Relaxed structures: amorphous SiO2/HfO2 with an oxide layer of 75% Th and 25% Li

Each slab has the added oxide between SiO2 below and HfO2 above. Learned potentials melted, quenched and relaxed it. DFT then relaxed only its middle, for up to 12 steps.

A slab (Hf24Li2O109Si24Th6), relaxed in r2SCAN:
165
Lattice="10.5 0 0 0 10.5 0 0 0 29" pbc="T T F"
O 6.88 1.986 5.188
O 9.453 3.037 5.178
O 0.9 5.006 5.282
O 8.8 5.603 5.403
O 7.811 8.13 5.423
O 8.746 0.333 5.561
O 3.539 5.602 5.58
O 6.226 5.941 5.682
O 4.389 0.881 5.841
Si 8.409 1.913 5.764
Si 9.922 4.499 5.798
O 1.839 7.519 5.792
O 4.967 3.49 5.887
Si 2.026 5.938 6.045
Si 7.684 6.596 6.025
Si 5.539 1.998 6.111
O 10.185 8.838 6.111
O 2.057 10.131 6.093
Si 4.941 5.082 6.198
Si 8.664 9.329 6.172
Si 1.22 8.806 6.535
Si 3.386 0.126 6.882
O 8.416 2.32 7.335
O 10.035 4.465 7.427
O 1.813 5.718 7.646
O 7.998 6.759 7.639
O 3.985 9.291 7.568
O 5.978 1.661 7.657
O 8.048 9.364 7.692
O 4.933 5.23 7.801
O 3.024 1.074 8.126
O 1.68 3.224 8.224
O 1.264 8.725 8.156
Si 0.859 4.606 8.341
O 5.887 7.891 8.35
Si 7.259 2.281 8.451
Si 7.469 8.053 8.491
Si 4.512 8.521 8.869
Si 2.731 2.357 9.036
O 6.751 3.74 9.011
Si 5.211 4.33 9.118
Li 8.807 5.614 9.243
O 4.15 3.113 9.31
O 3.595 7.391 9.504
O 9.836 10.118 9.542
O 7.842 1.408 9.644
Si 0.686 9.201 9.598
O 0.184 4.675 9.846
O 8.071 7.434 9.89
O 4.915 9.654 10.005
O 0.403 7.781 10.302
O 1.856 2.058 10.355
O 2.438 5.293 10.424
O 5.059 5.326 10.369
Si 8.643 0.276 10.469
O 1.745 9.992 10.514
Si 3.72 6.246 10.665
O 7.54 9.618 10.829
Si 1.125 4.834 11.284
Si 2.083 0.819 11.385
Si 7.83 8.105 11.394
Si 5.035 10.461 11.425
O 3.683 0.886 11.514
O 9.241 0.793 11.84
O 6.058 1.138 11.927
Si 0.173 7.518 11.888
O 0.201 5.927 12.046
O 3.712 6.786 12.137
O 6.704 7.388 12.201
O 9.212 8.126 12.237
Li 4.561 2.462 12.269
O 1.622 3.853 12.436
O 1.295 8.273 12.736
O 5.036 9.51 12.717
O 1.424 1.012 12.828
Hf 10.023 0.881 13.644
Th 5.061 7.422 13.766
O 9.874 2.81 13.876
O 4.414 2.375 14.154
Th 6.114 0.676 14.263
Si 1.299 8.264 14.376
Th 1.627 3.174 14.642
O 5.483 5.447 14.575
O 0.51 9.65 14.759
O 8.458 0.322 14.861
O 0.431 7.038 14.887
O 2.844 8.193 14.9
O 6.786 2.525 15.304
O 5.512 9.206 15.258
Hf 5.145 3.782 15.48
O 8.352 5.247 15.676
O 0.216 1.522 15.786
O 3.171 4.307 15.799
Th 8.847 3.215 16.095
O 0.416 4.506 16.083
Hf 9.753 6.394 16.413
Hf 9.865 10.2 16.437
O 3.198 0.833 16.527
O 8.93 8.34 16.649
Th 3.836 9.162 16.837
O 5.458 3.701 17.462
O 0.959 6.968 17.741
Th 2.494 5.326 17.765
O 5.918 10.054 17.821
O 0.859 10.25 17.844
O 6.542 7.08 17.927
O 3.875 7.185 18
O 8.781 0.06 18.099
Hf 2.367 1.244 18.25
O 1.628 3.16 18.163
Hf 7.5 8.744 18.188
O 9.151 2.962 18.337
O 9.229 5.877 18.338
O 3.381 10.004 18.911
O 3.955 1.917 19.307
Hf 5.359 3.455 19.415
O 3.968 5.007 19.434
Hf 5.319 6.694 19.42
Hf 0.097 3.338 19.475
Hf 10.376 6.92 19.498
Hf 5.156 0.149 19.589
O 8.957 8.474 19.601
Hf 10.237 10.12 19.568
O 0.972 5.171 19.934
O 0.834 1.468 19.953
O 6.402 1.701 20.023
O 6.452 5.106 20.032
O 0.995 8.647 20.046
O 6.138 8.676 19.992
O 5.112 3.376 21.662
O 10.361 3.371 21.654
O 5.112 6.876 21.661
O 10.36 6.874 21.654
O 5.113 10.378 21.661
O 10.362 10.376 21.658
O 2.392 3.377 21.849
O 7.641 3.378 21.855
O 2.391 6.875 21.854
O 7.641 6.879 21.861
O 2.393 10.375 21.852
O 7.642 10.38 21.856
Hf 1.277 1.625 22.135
Hf 6.526 1.629 22.145
Hf 1.279 5.124 22.136
Hf 6.529 5.128 22.146
Hf 1.279 8.625 22.137
Hf 6.53 8.63 22.144
Hf 3.863 3.375 23.244
Hf 9.117 3.375 23.242
Hf 3.865 6.874 23.245
Hf 9.119 6.876 23.245
Hf 3.865 10.375 23.244
Hf 9.116 10.378 23.244
O 5.162 1.625 23.621
O 10.415 1.626 23.614
O 5.163 5.127 23.62
O 10.415 5.124 23.61
O 5.163 8.625 23.617
O 10.415 8.621 23.613
O 2.72 1.628 23.66
O 7.971 1.629 23.669
O 2.72 5.125 23.666
O 7.973 5.126 23.672
O 2.72 8.626 23.667
O 7.973 8.632 23.671

A slab (Hf24Li2O109Si24Th6), relaxed in r2SCAN:
165
Lattice="10.5 0 0 0 10.5 0 0 0 30" pbc="T T F"
O 8.882 0.385 5.35
O 0.942 1.291 5.444
O 3.593 0.827 5.577
O 0.524 9.231 5.573
O 6.196 0.616 5.662
O 0.556 6.672 5.804
Si 10.387 0.167 5.93
O 7.774 2.646 6.143
O 2.601 3.229 6.085
Si 7.65 1.052 6.196
Si 2.325 1.642 6.186
O 9.667 4.363 6.301
O 2.803 8.039 6.309
Si 1.197 8.036 6.425
O 5.389 7.23 6.492
Si 4.857 0.524 6.561
O 7.023 5.058 6.566
Si 8.195 3.984 6.922
O 4.294 5.002 6.897
Si 0.125 5.529 6.871
Si 5.708 5.776 7.154
Si 4.173 8.086 7.17
Si 2.924 4.26 7.301
O 4.696 9.592 7.262
O 10.269 0.291 7.54
O 1.544 5.079 7.531
O 7.701 0.554 7.748
O 2.305 1.253 7.789
O 4.858 1.587 7.819
O 9.619 6.216 7.965
O 0.794 8.129 8.023
O 8.791 8.791 8.445
O 8.339 3.732 8.519
Si 8.999 10.402 8.45
Si 3.509 1.893 8.696
O 3.242 3.494 8.706
O 5.988 5.991 8.741
O 3.883 7.493 8.663
Si 9.894 7.629 8.701
Si 5.006 6.948 9.687
Si 7.387 4.054 9.787
O 9.227 0.403 9.976
O 3.587 1.15 10.109
O 6.123 3.281 10.161
O 10.093 7.401 10.278
O 5.737 8.169 10.391
O 4.324 5.967 10.738
O 8.112 5.034 10.808
O 1.868 8.281 11.342
O 7.827 9.217 11.426
O 5.689 0.115 11.504
Si 8.957 10.363 11.498
Si 4.205 0.802 11.577
Si 0.308 8.03 11.566
O 1.996 5.309 11.699
Si 6.239 9.069 11.667
Li 5.529 3.454 11.963
O 10.199 9.439 12.049
Si 3.504 5.836 12.105
O 3.395 10.06 12.236
O 4.126 2.162 12.419
Si 8.358 4.838 12.445
O 9.967 4.446 12.522
O 8.684 1.013 12.556
Si 2.698 8.715 12.693
Si 0.757 5.379 12.782
O 0.164 6.935 12.794
O 7.432 3.619 12.939
O 3.454 7.244 12.963
O 5.98 8.301 13.035
O 4.396 4.898 13.08
O 8.006 6.177 13.249
Li 8.895 7.754 13.81
O 1.535 5.031 14.136
O 1.898 8.888 14.066
Th 7.814 1.889 14.424
Th 3.239 3.185 14.383
Th 6.025 6.527 14.55
O 3.386 0.777 14.77
O 5.428 2.353 14.957
O 6.158 10.486 15.238
Si 4.834 0.91 15.494
O 1.265 2.398 15.508
O 8.929 0.224 15.569
Th 2.15 6.933 15.619
O 7.815 7.856 15.678
O 6.636 4.771 15.799
O 4.49 7.429 15.819
O 8.9 3.209 15.933
Th 1.402 10.437 15.941
O 3.536 4.789 15.957
O 0.243 8.192 16.064
O 0.178 5.567 16.388
Hf 7.544 9.749 16.613
Hf 0.287 3.633 16.755
O 2.771 8.964 16.761
Hf 9.34 7.066 16.944
O 4.381 1.048 17.027
Hf 7.361 3.807 17.313
O 7.448 1.527 17.674
Hf 4.346 8.156 17.846
Hf 4 4.871 17.942
O 8.25 5.505 17.913
O 2.549 6.632 17.929
O 5.857 9.501 17.91
O 1.474 0.475 18.047
O 1.996 3.752 18.026
O 8.634 8.731 17.989
O 5.472 3.478 18.126
O 5.181 6.398 18.188
O 9.717 3.351 18.502
Th 5.466 1.179 18.875
O 10.263 6.913 18.877
O 9.855 10.496 19.585
Hf 8.945 1.766 19.724
O 3.445 8.541 19.728
Hf 9.102 5.218 19.779
Hf 1.798 6.884 19.798
O 3.277 5.118 19.949
Hf 9.356 8.559 19.851
Hf 1.419 0.181 19.958
O 3.217 1.753 19.976
Hf 1.807 3.455 19.986
O 7.716 3.55 20.03
O 7.32 0.478 20.141
O 0.626 5.119 20.33
O 8.012 6.966 20.284
O 0.862 8.65 20.322
O 0.513 1.981 20.409
O 5.07 0.013 21.231
O 5.15 3.47 21.267
O 5.153 6.997 21.301
O 8.576 8.931 21.736
O 8.612 1.822 21.761
O 8.579 5.135 21.782
O 2.645 6.972 21.796
Hf 4.129 8.728 21.765
O 2.612 10.476 21.823
Hf 4.131 1.765 21.906
O 2.707 3.499 21.892
Hf 4.204 5.252 21.851
Hf 7.064 0.014 22.127
Hf 7.064 3.513 22.124
Hf 7.064 7.016 22.123
O 6.174 1.763 22.749
O 6.176 5.264 22.742
O 0.148 0.007 22.792
O 0.149 3.504 22.78
O 0.148 7.009 22.783
O 6.173 8.764 22.75
Hf 9.586 1.761 23.496
Hf 9.588 5.262 23.484
Hf 9.586 8.762 23.492
Hf 1.901 0.007 23.722
O 3.226 1.76 23.67
Hf 1.9 3.509 23.717
O 3.228 5.263 23.668
Hf 1.901 7.01 23.719
O 3.23 8.762 23.68
O 8.37 0.008 23.849
O 8.372 3.511 23.843
O 8.37 7.006 23.839
O 0.861 1.762 24.566
O 0.861 5.257 24.556
O 0.86 8.756 24.564

A slab (Hf24Li2O109Si24Th6), relaxed in r2SCAN:
165
Lattice="10.5 0 0 0 10.5 0 0 0 29" pbc="T T F"
O 8.595 2.858 5.083
O 10.207 0.818 5.347
O 0.786 3.398 5.259
O 5.875 2.416 5.404
O 2.65 5.409 5.421
O 3.262 2.797 5.558
O 3.583 8.041 5.631
O 1.741 9.798 5.623
Si 10.053 2.413 5.685
O 4.184 0.282 5.843
Si 7.246 3.088 5.984
Si 2.167 3.931 5.963
O 9.866 8.601 6.041
Si 4.482 1.883 6.088
O 5.073 6.066 6.195
Si 3.532 6.531 6.235
O 7.477 7.368 6.233
Si 3.209 9.513 6.219
Si 0.245 10.005 6.157
O 7.181 4.684 6.267
Si 6.567 6.095 6.77
Si 8.673 8.107 7.065
O 10.048 2.59 7.295
O 7.49 2.323 7.393
O 2.063 4.099 7.597
O 4.572 2.184 7.678
O 0.291 10.341 7.748
O 2.935 6.519 7.756
O 3.147 9.309 7.821
O 8.343 9.506 7.86
Si 8.811 2.454 8.315
O 8.938 7.068 8.335
O 6.499 6.269 8.391
Si 2.335 5.307 8.668
Si 9.527 10.202 8.757
O 8.982 1.129 9.232
Si 4.625 1.958 9.279
O 8.778 3.685 9.347
Li 4.655 6.887 9.3
Si 7.678 6.883 9.383
Si 3.481 9.673 9.38
O 4.631 0.355 9.521
O 1.002 5.507 9.51
O 3.634 5.208 9.638
O 5.959 2.548 9.988
O 7.042 8.157 10.038
O 9.99 9.242 10.014
O 2.168 10.37 10.003
O 3.411 2.737 10.094
O 4.099 8.441 10.184
O 7.986 5.819 10.542
Si 8.601 4.362 10.801
Si 3.515 4.169 10.903
Si 0.833 5.481 11.145
Si 1.682 0.487 11.431
O 0.484 1.521 11.35
Si 10.463 8.55 11.442
O 10.03 4.598 11.531
O 0.639 7.067 11.462
O 7.336 0.32 11.645
Si 6.009 3.043 11.555
O 7.577 3.495 11.748
O 4.938 4.3 11.652
O 2.186 4.709 11.679
Th 5.979 9.187 11.745
O 0.968 9.636 12.152
O 2.926 1.072 12.264
O 9.113 8.565 12.322
Th 9.204 0.803 12.639
O 5.403 2.01 12.609
Si 4.19 1.117 13.303
O 4.728 10.095 13.371
O 6.858 8.109 13.538
Si 8.438 8.359 13.889
O 9.067 2.15 14.217
O 8.691 9.879 14.447
O 9.097 7.073 14.53
O 3.827 1.58 14.765
O 1.271 5.133 14.755
O 4.816 5.406 15.024
Li 5.683 7.334 14.99
O 3.908 8.131 15.493
Th 9.831 5.293 15.729
O 7.721 3.884 15.907
Th 2.83 6.217 15.87
Th 8.341 1.679 16.241
Th 3.896 10.281 16.188
Hf 6.014 4.82 16.415
O 1.759 0.003 16.541
O 0.749 6.872 16.586
O 6.447 0.461 16.729
O 6.88 6.567 16.75
O 10.325 3.224 16.837
O 5.385 3.276 17.532
O 4.616 5.785 17.934
O 9.501 0.827 18.032
O 2.067 5.159 18.096
O 4.228 0.962 18.23
O 2.228 8.498 18.231
O 9.924 5.364 18.304
O 4.869 8.79 18.29
Hf 0.952 10.244 18.295
O 10.129 8.622 18.412
O 7.349 8.841 18.369
Hf 0.808 3.568 18.523
Hf 6.155 7.169 18.525
Hf 0.863 6.995 18.606
O 1.476 1.703 18.712
Hf 6.152 10.473 18.706
Si 6.125 3.301 18.942
O 7.131 2.013 18.986
O 7.088 4.617 19.003
Hf 3.536 5.249 19.693
Hf 8.938 1.388 19.892
Hf 3.241 1.539 19.855
Hf 8.772 5.311 19.92
Hf 3.507 8.636 19.855
Hf 8.748 8.705 19.858
O 2.482 3.525 19.988
O 7.627 6.951 19.959
O 2.28 10.262 20.017
O 9.865 3.359 20.108
O 2.366 6.823 20.083
O 5.062 3.347 20.183
O 7.616 10.414 20.228
O 4.922 6.901 20.285
O 10.13 6.882 20.36
O 4.859 10.368 20.39
O 10.172 10.364 20.361
O 3.752 1.623 21.983
O 9.002 1.629 21.977
O 3.748 5.127 21.981
O 8.997 5.129 21.978
O 3.751 8.627 21.984
O 9 8.621 21.981
O 1.028 1.622 22.179
O 6.28 1.623 22.17
O 1.026 5.124 22.183
O 6.276 5.123 22.171
O 1.028 8.617 22.182
O 6.277 8.624 22.172
Hf 5.162 3.373 22.462
Hf 10.413 3.373 22.465
Hf 5.161 6.873 22.461
Hf 10.411 6.87 22.471
Hf 5.161 10.374 22.465
Hf 10.415 10.371 22.464
Hf 2.499 1.621 23.568
Hf 7.749 1.623 23.56
Hf 2.5 5.121 23.569
Hf 7.746 5.123 23.562
Hf 2.499 8.62 23.571
Hf 7.746 8.622 23.563
O 3.792 3.372 23.934
O 9.04 3.375 23.933
O 3.795 6.873 23.937
O 9.041 6.872 23.942
O 3.793 10.375 23.94
O 9.041 10.376 23.931
O 1.35 3.372 23.995
O 6.599 3.373 23.988
O 1.352 6.87 24.001
O 6.599 6.874 23.986
O 1.35 10.369 23.994
O 6.6 10.374 23.989

A slab (Hf24Li2O109Si24Th6), relaxed in r2SCAN:
165
Lattice="10.5 0 0 0 10.5 0 0 0 29" pbc="T T F"
O 2.804 2.815 5.225
O 8.186 3.61 5.207
O 4.209 0.537 5.436
O 5.684 2.677 5.373
O 0.268 4.088 5.546
O 9.304 6.249 5.463
O 7.726 0.898 5.591
O 0.856 7.983 5.648
Si 4.201 2.12 5.798
Si 7.235 2.443 5.881
Si 9.264 4.665 5.88
O 8.827 8.846 5.889
O 6.186 9.282 5.869
O 3.549 8.567 5.956
Si 1.425 3.113 6.117
Si 9.853 7.605 6.199
Si 4.667 9.713 6.257
Si 7.643 9.903 6.282
O 0.707 1.694 6.511
Si 2.077 8.446 6.632
O 1.689 9.894 7.236
O 4.124 2.274 7.404
O 8.797 4.752 7.434
O 7.365 2.613 7.503
O 1.978 3.761 7.502
Si 0.971 0.713 7.794
O 10.065 7.369 7.826
O 4.688 10.034 7.846
O 2.145 7.383 7.864
O 7.71 10.076 7.893
Si 2.926 2.761 8.371
Si 7.881 3.848 8.421
O 10.11 0.345 8.556
O 1.993 1.491 8.801
Si 0.854 7.152 8.829
Li 0.032 4.376 9.018
O 6.764 4.836 8.96
Si 8.52 10.394 9.221
Si 5.365 10.396 9.429
O 8.857 3.26 9.547
O 1.008 5.738 9.492
O 3.43 3.539 9.697
O 6.962 0.299 9.866
O 4.714 1.326 9.966
O 0.835 8.335 9.952
O 5.262 6.454 10.262
O 4.807 9.098 10.292
O 8.961 9.371 10.362
Si 6.319 5.256 10.468
Li 2.529 5.411 10.498
Si 4.491 2.751 10.718
O 5.631 3.868 10.997
O 10.206 1.903 11.114
Si 10.267 8.721 11.088
Si 9.19 3.179 11.177
Si 4.744 7.707 11.194
O 7.575 5.773 11.335
O 9.907 4.635 11.411
O 3.258 7.066 11.679
O 9.699 7.368 11.811
O 0.425 9.941 11.992
O 3.776 2.493 12.119
Si 9.044 5.878 12.108
O 7.989 2.966 12.171
Si 0.192 1.033 12.41
O 5.691 7.868 12.462
O 2.508 4.735 12.741
O 1.418 2 12.982
Si 2.677 3.108 13.134
Si 2.735 6.383 13.155
O 9.501 0.989 13.485
O 8.914 5.54 13.653
O 1.437 7.132 13.75
O 3.869 6.745 14.24
Hf 5.985 7.267 14.35
Th 8.03 2.781 14.463
O 7.881 7.913 14.552
O 3.067 2.926 14.672
O 10.221 3.527 14.836
O 6.841 0.086 14.896
O 6.315 5.483 14.949
Th 9.002 9.673 14.994
O 1.018 10.304 14.995
O 4.105 0.331 15.076
O 5.929 2.983 15.376
Th 2.334 8.609 15.46
O 5.189 8.556 15.695
Si 5.483 10.144 15.663
Th 0.928 2.005 15.784
Th 9.733 5.744 15.826
O 9.129 1.276 16.034
Hf 4.391 2.09 16.177
O 10.375 8.158 16.195
O 1.464 5.336 16.328
O 8.222 3.957 16.396
Hf 6.4 4.738 16.792
O 2.705 2.741 17.14
O 5.442 0.35 17.158
O 7.765 6.346 17.174
O 4.589 5.808 17.35
O 2.78 9.373 17.41
Hf 2.772 4.765 17.616
O 5.153 3.221 17.755
O 8.232 9.799 17.759
O 0.008 2.62 17.873
Hf 8.999 1.229 18.099
O 0.304 10.411 18.066
O 10.09 6.555 18.194
Hf 9.905 8.662 18.203
O 2.568 6.567 18.671
O 7.191 1.652 18.945
O 6.718 4.803 19.057
O 6.288 7.659 19.145
O 1.528 4.428 19.241
Hf 8.041 6.33 19.171
Hf 4.558 6.612 19.219
Hf 2.201 9.812 19.247
Th 6.158 10.002 19.297
O 2.076 1.25 19.573
Hf 5.798 3.027 19.621
Hf 0.775 2.63 19.741
Hf 0.821 6.265 19.743
O 0.906 8.35 19.651
O 4.79 1.244 19.942
O 4.235 4.716 19.936
O 8.829 8.142 19.884
O 3.926 8.574 19.868
O 9.621 1.419 20.002
O 9.445 4.993 20.005
O 2.446 3.033 21.525
O 7.697 3.041 21.528
O 2.452 6.539 21.524
O 7.7 6.538 21.529
O 2.45 10.044 21.528
O 7.701 10.038 21.529
O 4.975 3.036 21.722
O 10.225 3.039 21.724
O 4.978 6.539 21.725
O 10.228 6.537 21.718
O 4.979 10.039 21.719
O 10.227 10.038 21.726
Hf 3.86 1.287 22.012
Hf 9.113 1.288 22.012
Hf 3.864 4.787 22.008
Hf 9.111 4.788 22.013
Hf 3.865 8.289 22.01
Hf 9.113 8.287 22.013
Hf 1.198 3.037 23.111
Hf 6.446 3.037 23.112
Hf 1.199 6.536 23.107
Hf 6.45 6.537 23.115
Hf 1.199 10.038 23.114
Hf 6.448 10.038 23.112
O 0.05 1.288 23.54
O 2.492 1.289 23.488
O 5.299 1.287 23.538
O 7.74 1.29 23.483
O 0.052 4.79 23.538
O 2.494 4.787 23.478
O 5.301 4.787 23.537
O 7.743 4.789 23.488
O 0.052 8.285 23.538
O 2.493 8.29 23.48
O 5.302 8.291 23.54
O 7.743 8.288 23.485

A slab (Hf24Li2O109Si24Th6), relaxed in r2SCAN:
165
Lattice="10.5 0 0 0 10.5 0 0 0 29" pbc="T T F"
O 7.322 1.73 5.192
O 6.641 9.567 5.272
O 9.236 10.458 5.301
O 0.609 8.67 5.417
O 7.77 4.581 5.51
O 7.495 7.1 5.458
Si 7.697 0.242 5.744
O 1.306 0.767 5.661
O 10.034 6.24 5.723
O 2.22 6.694 5.918
O 4.83 7.526 5.86
Si 6.352 8.117 6.004
Si 0.179 10.134 5.955
O 3.028 2.708 6.131
Si 7.357 3.101 6.099
Si 8.454 5.959 6.1
O 4.219 4.967 6.22
Si 0.727 7.261 6.218
Si 3.73 6.478 6.484
O 5.844 3.1 6.716
Si 1.938 1.7 6.833
Si 4.263 3.494 6.887
O 8.655 2.882 7.027
O 7.672 0.173 7.378
O 0.671 2.4 7.634
O 6.643 8.289 7.587
O 0.143 10.117 7.586
O 8.443 6.073 7.733
O 0.541 7.594 7.818
O 2.887 0.908 7.919
O 3.634 6.554 8.082
Si 9.725 2.888 8.215
Si 7.491 9.409 8.387
O 3.903 3.24 8.479
Si 0.024 8.908 8.666
O 10.012 4.357 8.849
O 8.906 8.856 8.908
Si 3.524 1.802 9.126
Si 9.067 5.673 9.203
O 9.325 1.932 9.517
Si 3.995 6.653 9.623
O 6.689 9.862 9.677
O 4.823 1.181 9.838
O 5.324 5.763 9.832
O 10.053 6.675 9.966
O 0.876 9.144 9.999
O 4.332 8.194 10.126
O 2.302 1.89 10.213
O 7.826 5.445 10.271
Li 0.863 0.471 10.427
O 2.75 6.164 10.497
Si 6.043 0.475 10.607
Si 6.431 5.854 11.005
O 7.176 1.529 11.076
Si 8.779 1.806 11.057
Th 1.092 7.194 11.414
O 3.838 3.583 11.45
Si 2.456 2.776 11.605
O 6.318 7.4 11.615
Si 5.029 8.419 11.589
O 9.574 0.512 11.697
O 1.172 3.755 11.656
O 5.421 10.047 11.823
O 9.107 3.136 11.937
O 6.011 4.845 12.204
Si 10.345 4.052 12.544
O 10.128 5.66 12.546
O 3.885 8.214 12.71
O 2.5 1.709 12.799
Si 4.77 3.94 12.771
O 10.432 8.66 12.793
Si 9.702 10.098 13.105
O 5.331 2.538 13.361
O 3.719 4.612 13.833
O 8.289 9.646 13.755
Th 4.136 0.778 14.03
O 0.063 0.454 14.143
O 0.094 3.581 14.073
O 1.677 6.69 14.239
O 8.071 5.307 14.594
O 5.611 6.678 14.597
Th 9.905 7.012 14.631
Th 3.687 7.644 14.905
O 2.563 9.826 14.968
O 5.399 9.651 15.158
Si 6.91 6.184 15.396
O 7.51 1.329 15.459
Th 8.675 3.187 15.457
Th 2.188 4.278 15.455
Hf 7.335 9.819 15.53
O 3.474 2.222 15.713
O 7.795 7.565 15.661
Hf 0.9 0.062 15.94
O 0.031 5.353 16.06
O 10.318 8.873 16.09
O 10.396 1.891 16.336
O 3.41 5.873 16.472
O 6.455 5.135 16.581
O 2.485 0.417 17.424
O 8.006 9.699 17.45
Hf 4.061 1.647 17.648
O 9.003 3.754 17.692
O 1.271 3.759 17.852
Hf 4.933 5.494 17.938
O 0.795 7.187 17.94
O 5.588 7.405 17.882
O 0.15 0.052 18.113
O 5.583 0.519 18.138
O 4.103 3.598 18.095
Hf 10.214 5.368 18.062
Hf 9.752 8.642 18.234
Hf 9.974 2.064 18.358
O 8.725 6.719 18.37
Li 4.764 9.05 18.474
O 8.339 1.547 19.233
O 3.065 8.918 19.198
Hf 7.226 10.45 19.247
O 3.247 5.639 19.333
Hf 1.874 0.066 19.375
Hf 6.981 7.279 19.396
O 3.211 1.741 19.514
Hf 2.405 3.73 19.488
Hf 2.053 7.247 19.498
O 5.97 5.565 19.748
O 8.434 8.879 19.739
O 0.737 2.012 19.886
O 0.683 5.351 19.88
O 0.607 8.864 19.909
O 5.888 8.952 19.942
O 1.813 0.181 21.54
O 7.062 0.181 21.53
O 1.812 3.679 21.537
O 7.06 3.684 21.53
O 1.813 7.185 21.536
O 7.061 7.181 21.528
O 4.534 0.185 21.722
O 9.787 0.182 21.73
O 4.531 3.682 21.722
O 9.785 3.683 21.73
O 4.535 7.183 21.73
O 9.784 7.185 21.724
Hf 0.402 1.933 22.021
Hf 5.651 1.934 22.009
Hf 0.398 5.435 22.015
Hf 5.648 5.432 22.011
Hf 0.403 8.933 22.02
Hf 5.651 8.934 22.009
Hf 3.069 0.182 23.121
Hf 8.314 0.181 23.116
Hf 3.064 3.681 23.119
Hf 8.312 3.682 23.116
Hf 3.064 7.182 23.12
Hf 8.311 7.182 23.115
O 1.77 1.934 23.497
O 4.214 1.933 23.538
O 7.018 1.935 23.483
O 9.459 1.932 23.542
O 1.767 5.437 23.488
O 4.209 5.428 23.54
O 7.014 5.433 23.487
O 9.457 5.435 23.539
O 1.772 8.931 23.495
O 4.215 8.936 23.539
O 7.019 8.934 23.484
O 9.46 8.93 23.543

A slab (Hf24Li2O109Si24Th6), relaxed in r2SCAN:
165
Lattice="10.5 0 0 0 10.5 0 0 0 29" pbc="T T F"
O 9.89 1.242 5.211
O 2.17 0.05 5.252
O 4.675 0.869 5.277
O 7.197 1.579 5.454
O 4.207 8.718 5.613
O 5.341 3.475 5.732
Si 0.76 0.581 5.904
Si 3.661 10.243 5.881
Si 5.706 1.906 5.997
O 4.379 6.017 5.991
O 2.787 3.875 6.093
Si 8.631 1.666 6.204
Si 4.265 4.461 6.446
Si 4.683 7.5 6.603
O 0.191 9.733 6.611
O 1.183 1.843 6.829
O 8.65 3.185 6.793
O 0.354 4.46 6.762
O 6.298 7.531 6.865
Si 1.56 3.396 7.041
O 8.454 5.859 7.168
O 8.646 0.603 7.446
Si 9.352 4.511 7.397
O 3.704 10.429 7.507
O 5.608 1.663 7.614
O 8.622 8.437 7.749
Si 7.62 7.162 7.752
Si 9.533 9.768 7.753
O 3.813 7.754 7.959
O 4.452 4.374 8.07
Si 4.726 0.668 8.537
O 2.054 3.38 8.586
O 9.582 4.357 8.993
Si 3.256 4.277 9.207
O 10.34 9.59 9.174
O 5.915 10.258 9.197
O 7.522 6.503 9.288
Si 3.247 7.355 9.403
O 2.86 5.803 9.512
O 1.893 8.159 9.555
O 10.087 6.851 9.713
O 3.87 1.183 9.803
Si 8.962 5.696 9.844
Si 0.364 8.242 10.024
Li 5.931 6.423 10.505
O 4.434 7.671 10.491
O 3.51 3.549 10.593
O 8.214 9.972 10.646
Si 6.714 10.49 10.616
O 1.414 1.605 10.772
Si 2.965 2.013 10.911
O 6.802 1.562 11.104
O 8.561 5.224 11.308
Th 10.18 0.388 11.584
O 0.285 8.651 11.561
O 5.756 9.678 11.683
Si 4.483 8.675 11.832
O 5.918 5.455 12.015
O 3.024 9.26 12.019
O 3.313 1.94 12.489
Si 7.402 5.037 12.459
Si 7.219 1.883 12.672
O 7.389 3.476 12.9
O 8.676 1.229 13.04
O 4.927 7.91 13.19
O 6.138 1.19 13.611
O 1.813 3.952 13.625
O 0.424 10.318 13.596
O 7.632 6.007 13.735
Si 3.049 2.879 13.804
O 0.406 6.378 13.784
Th 1.751 8.522 13.789
O 4.358 3.746 14.182
O 2.87 6.321 14.344
Si 1.532 5.35 14.436
Th 5.17 5.89 14.386
O 8.291 8.797 14.62
Th 6.036 9.623 14.651
Li 5.597 2.463 14.93
O 3.431 9.71 14.929
O 2.704 1.811 14.972
Th 9.403 0.167 15.425
O 8.978 4.417 15.439
Th 9.177 6.652 15.375
Si 3.353 0.588 15.804
O 5.807 7.781 15.781
O 0.48 8.499 15.802
O 7.463 2.044 15.853
O 6.395 4.575 15.905
O 1.029 5.134 15.934
O 4.932 1.007 15.967
O 0.301 1.516 16.089
Si 7.761 3.626 16.063
O 7.244 10.017 16.821
O 2.587 0.282 17.216
O 7.527 6.602 17.624
Hf 6.163 1.252 17.718
O 2.326 3.214 17.706
O 7.798 3.659 17.695
O 10.097 6.7 17.677
O 4.929 6.559 17.838
O 2.165 6.722 17.77
O 10.261 10.155 17.81
O 5.193 3.14 17.875
Hf 0.887 8.306 17.885
Hf 6.189 8.282 17.877
Hf 1.014 1.612 17.953
O 10.32 3.276 17.955
Hf 1.129 4.902 17.979
O 5.075 10.024 17.951
Hf 6.23 4.963 18.182
O 7.803 1.337 18.966
O 7.731 8.569 19.231
O 2.434 8.669 19.218
Hf 3.67 3.161 19.276
Hf 8.927 3.246 19.332
Hf 3.554 6.738 19.3
Hf 8.822 6.674 19.302
Hf 8.96 10.2 19.341
Hf 3.643 10.269 19.334
O 2.479 1.418 19.526
O 2.51 4.932 19.514
O 5.064 1.398 19.697
O 7.664 4.995 19.691
O 10.239 5.035 19.716
O 4.997 8.316 19.749
O 10.255 8.364 19.709
O 10.233 1.441 19.756
O 4.975 4.915 19.794
O 3.863 3.181 21.416
O 9.114 3.175 21.412
O 3.856 6.69 21.42
O 9.108 6.684 21.413
O 3.854 10.188 21.417
O 9.105 10.185 21.41
O 1.142 3.182 21.604
O 6.391 3.183 21.604
O 1.134 6.684 21.611
O 6.383 6.685 21.614
O 1.132 10.185 21.611
O 6.382 10.184 21.613
Hf 0.02 1.434 21.896
Hf 5.27 1.435 21.899
Hf 0.025 4.93 21.895
Hf 5.274 4.932 21.901
Hf 0.019 8.435 21.897
Hf 5.267 8.436 21.905
Hf 2.607 3.182 22.998
Hf 7.859 3.179 22.995
Hf 2.605 6.684 23.002
Hf 7.858 6.682 22.998
Hf 2.603 10.186 23.001
Hf 7.855 10.183 22.997
O 1.456 1.438 23.426
O 3.898 1.435 23.374
O 6.708 1.436 23.425
O 9.148 1.429 23.37
O 1.462 4.932 23.424
O 3.902 4.933 23.369
O 6.714 4.931 23.425
O 9.153 4.929 23.363
O 1.456 8.435 23.424
O 3.897 8.44 23.377
O 6.709 8.434 23.427
O 9.149 8.434 23.368
